Relaxed crystal structures

HoHI2 (P63/mmc), relaxed in r2SCAN+rVV10:
{"group": "P6_3/mmc", "cell": {"a": 3.952, "c": 15.409}, "sites": [["Ho", "2b", 0, 0, 0.25], ["H", "2c", "1/3", "2/3", 0.25], ["I", "4f", "1/3", "2/3", 0.6139]]}

HoInTe2 (R-3m), relaxed in r2SCAN+rVV10:
{"group": "R-3m", "cell": {"a": 4.347, "c": 24.078}, "sites": [["In", "3a", 0, 0, 0], ["Ho", "3b", 0, 0, 0.5], ["Te", "6c", 0, 0, 0.2399]]}

HoInS2 (R-3m), relaxed in r2SCAN+rVV10:
{"group": "R-3m", "cell": {"a": 3.927, "c": 22.383}, "sites": [["In", "3a", 0, 0, 0], ["Ho", "3b", 0, 0, 0.5], ["S", "6c", 0, 0, 0.234]]}

TlHoTe2 (R-3m), relaxed in r2SCAN+rVV10:
{"group": "R-3m", "cell": {"a": 4.384, "c": 24.275}, "sites": [["Tl", "3a", 0, 0, 0], ["Ho", "3b", 0, 0, 0.5], ["Te", "6c", 0, 0, 0.238]]}

Tl2HoInS4 (R-3m), relaxed in r2SCAN+rVV10:
{"group": "R-3m", "cell": {"a": 3.907, "c": 44.595}, "sites": [["Ho", "3a", 0, 0, 0], ["In", "3b", 0, 0, 0.5], ["Tl", "6c", 0, 0, 0.2489], ["S", "6c", 0, 0, 0.1349], ["S", "6c", 0, 0, 0.3671]]}

LiHoSn2Te4 (Cmmm), relaxed in r2SCAN:
{"group": "Cmmm", "cell": {"a": 12.54, "b": 8.899, "c": 4.425}, "sites": [["Ho", "2a", 0, 0, 0], ["Li", "2b", 0.5, 0, 0], ["Sn", "4f", 0.25, 0.25, 0.5], ["Te", "4g", 0.2477, 0, 0], ["Te", "4j", 0, 0.2446, 0.5]]}

LiHoGe2Te4 (Cmmm), relaxed in r2SCAN+rVV10:
{"group": "Cmmm", "cell": {"a": 12.037, "b": 8.484, "c": 4.248}, "sites": [["Ho", "2a", 0, 0, 0], ["Li", "2b", 0.5, 0, 0], ["Ge", "4f", 0.25, 0.25, 0.5], ["Te", "4g", 0.2533, 0, 0], ["Te", "4j", 0, 0.2552, 0.5]]}

LiHoGe2Te4 (Pbam), relaxed in r2SCAN+rVV10:
{"group": "Pbam", "cell": {"a": 8.685, "b": 12.176, "c": 4.237}, "sites": [["Li", "2a", 0, 0, 0], ["Ho", "2c", 0, 0.5, 0], ["Ge", "4h", 0.2186, 0.2673, 0.5], ["Te", "4g", 0.0066, 0.2496, 0], ["Te", "4h", 0.2484, 0.9952, 0.5]]}

NaHoSn2Se4 (Pbam), relaxed in r2SCAN:
{"group": "Pbam", "cell": {"a": 8.579, "b": 11.977, "c": 4.179}, "sites": [["Na", "2a", 0, 0, 0], ["Ho", "2c", 0, 0.5, 0], ["Sn", "4h", 0.2284, 0.2599, 0.5], ["Se", "4g", 0.0029, 0.2599, 0], ["Se", "4h", 0.2683, 0.9962, 0.5]]}

NaHoGe2Te4 (Pbam), relaxed in r2SCAN+rVV10:
{"group": "Pbam", "cell": {"a": 8.969, "b": 12.452, "c": 4.265}, "sites": [["Na", "2a", 0, 0, 0], ["Ho", "2c", 0, 0.5, 0], ["Ge", "4h", 0.2102, 0.2718, 0.5], ["Te", "4g", 0.0056, 0.2554, 0], ["Te", "4h", 0.2595, 0.994, 0.5]]}

NaHoSnGeTe4 (P2/m), relaxed in r2SCAN+rVV10:
{"group": "P2/m", "cell": {"a": 8.969, "b": 4.341, "c": 12.541, "beta": 89.07}, "sites": [["Na", "1a", 0, 0, 0], ["Na", "1g", 0.5, 0, 0.5], ["Ho", "1c", 0, 0, 0.5], ["Ho", "1d", 0.5, 0, 0], ["Ge", "2n", 0.2183, 0.5, 0.2691], ["Sn", "2n", 0.7209, 0.5, 0.2364], ["Te", "2m", 0.012, 0, 0.2563], ["Te", "2m", 0.4898, 0, 0.2448], ["Te", "2n", 0.2603, 0.5, 1.0013], ["Te", "2n", 0.2394, 0.5, 0.4922]]}

Na2Ho2SnGe3Te8 (Pm), relaxed in r2SCAN+rVV10:
{"group": "Pm", "cell": {"a": 9.01, "b": 4.302, "c": 12.5, "beta": 89.49}, "sites": [["Na", "1a", 0, 0, 0], ["Na", "1a", 0.4996, 0, 0.5], ["Ho", "1a", 0.0003, 0, 0.5003], ["Ho", "1a", 0.5001, 0, -0.0016], ["Ge", "1b", 0.2174, 0.5, 0.2747], ["Ge", "1b", 0.7916, 0.5, 0.7324], ["Ge", "1b", 0.2913, 0.5, 0.7733], ["Sn", "1b", 0.7196, 0.5, 0.2371], ["Te", "1a", 0.0133, 0, 0.2565], ["Te", "1a", 0.9939, 0, 0.7442], ["Te", "1a", 0.4898, 0, 0.2435], ["Te", "1a", 0.4934, 0, 0.7549], ["Te", "1b", 0.2607, 0.5, 0.9942], ["Te", "1b", 0.7397, 0.5, 0.9982], ["Te", "1b", 0.2393, 0.5, 0.4954], ["Te", "1b", 0.7607, 0.5, 0.508]]}

NaHoGe2Te4 (R-3m), relaxed in r2SCAN+rVV10:
{"group": "R-3m", "cell": {"a": 4.255, "c": 44.715}, "sites": [["Ho", "3a", 0, 0, 0], ["Na", "3b", 0, 0, 0.5], ["Ge", "6c", 0, 0, 0.2465], ["Te", "6c", 0, 0, 0.1201], ["Te", "6c", 0, 0, 0.3737]]}

NaHoGe2Te4 (R3m), relaxed in r2SCAN+rVV10:
{"group": "R3m", "cell": {"a": 4.265, "c": 44.209}, "sites": [["Ho", "3a", 0, 0, 0], ["Na", "3a", 0, 0, 0.7515], ["Ge", "3a", 0, 0, 0.499], ["Ge", "3a", 0, 0, 0.2447], ["Te", "3a", 0, 0, 0.3736], ["Te", "3a", 0, 0, 0.1326], ["Te", "3a", 0, 0, 0.8781], ["Te", "3a", 0, 0, 0.626]]}

NaHoGe2Te4 (P21/m), relaxed in r2SCAN+rVV10:
{"group": "P2_1/m", "cell": {"a": 8.836, "b": 4.256, "c": 12.302, "beta": 90.36}, "sites": [["Ho", "2e", 0.1256, 0.25, 0.1232], ["Na", "2e", 0.6159, 0.25, 0.1206], ["Ge", "2e", 0.4075, 0.75, 0.3813], ["Ge", "2e", 0.8997, 0.75, 0.3781], ["Te", "2e", 0.3617, 0.75, 0.1353], ["Te", "2e", 0.879, 0.75, 0.1282], ["Te", "2e", 0.1152, 0.25, 0.3781], ["Te", "2e", 0.618, 0.25, 0.379]]}

NaHoGe2Te4 (Pm), relaxed in r2SCAN+rVV10:
{"group": "Pm", "cell": {"a": 8.909, "b": 4.264, "c": 7.482, "beta": 123.93}, "sites": [["Na", "1a", 0, 0, 0], ["Ho", "1a", 0.4956, 0, -0.0098], ["Ge", "1b", 0.5577, 0.5, 0.5354], ["Ge", "1b", 0.0699, 0.5, 0.5522], ["Te", "1a", 0.2537, 0, 0.5042], ["Te", "1a", 0.7437, 0, 0.4905], ["Te", "1b", 0.2575, 0.5, -0.0018], ["Te", "1b", 0.7366, 0.5, -0.0159]]}
